Relaxed structures from a DFT study of perovskite GdScO3; (001) film at -3% biaxial strain

They can include metastable forms, forms that only their symmetry keeps from distorting, and reference structures, such as a clean host or a free molecule. Many lattices were held, and may come from another functional. Learned potentials proposed many of the starting structures, and made any amorphous part.

A crystal, started in the perovskite structure (GdScO3), relaxed in PBEsol while clamped as a (001) film:
{"group": "P2_1/m", "cell": {"a": 5.428, "b": 7.642, "c": 5.713, "beta": 93.42}, "sites": [["Gd", "2e", 0.0231, 0.25, 0.5655], ["Gd", "2e", 0.4929, 0.25, 0.0644], ["O", "2e", 0.1265, 0.75, 0.0565], ["O", "2e", 0.3749, 0.75, 0.548], ["O", "4f", 0.1879, 0.0655, 0.3085], ["O", "4f", 0.3086, 0.0593, 0.807], ["Sc", "2a", 0, 0, 0], ["Sc", "2d", 0.5, 0, 0.5]]}

A crystal, started in the perovskite structure (GdScO3), relaxed in r2SCAN+rVV10 while clamped as a (001) film:
{"group": "P2_1/m", "cell": {"a": 5.443, "b": 7.661, "c": 5.724, "beta": 93.41}, "sites": [["Gd", "2e", 0.0221, 0.25, 0.5645], ["Gd", "2e", 0.4933, 0.25, 0.0637], ["O", "2e", 0.1255, 0.75, 0.0556], ["O", "2e", 0.3759, 0.75, 0.5475], ["O", "4f", 0.1873, 0.0647, 0.3088], ["O", "4f", 0.3092, 0.0589, 0.8071], ["Sc", "2a", 0, 0, 0], ["Sc", "2d", 0.5, 0, 0.5]]}

A crystal, started in the perovskite structure (GdScO3), relaxed in LDA while clamped as a (001) film:
{"group": "P2_1/m", "cell": {"a": 5.378, "b": 7.574, "c": 5.667, "beta": 93.46}, "sites": [["Gd", "2e", 0.0235, 0.25, 0.5666], ["Gd", "2e", 0.4923, 0.25, 0.0659], ["O", "2e", 0.1265, 0.75, 0.0561], ["O", "2e", 0.3752, 0.75, 0.5465], ["O", "4f", 0.1879, 0.0657, 0.3082], ["O", "4f", 0.3087, 0.0587, 0.8067], ["Sc", "2a", 0, 0, 0], ["Sc", "2d", 0.5, 0, 0.5]]}
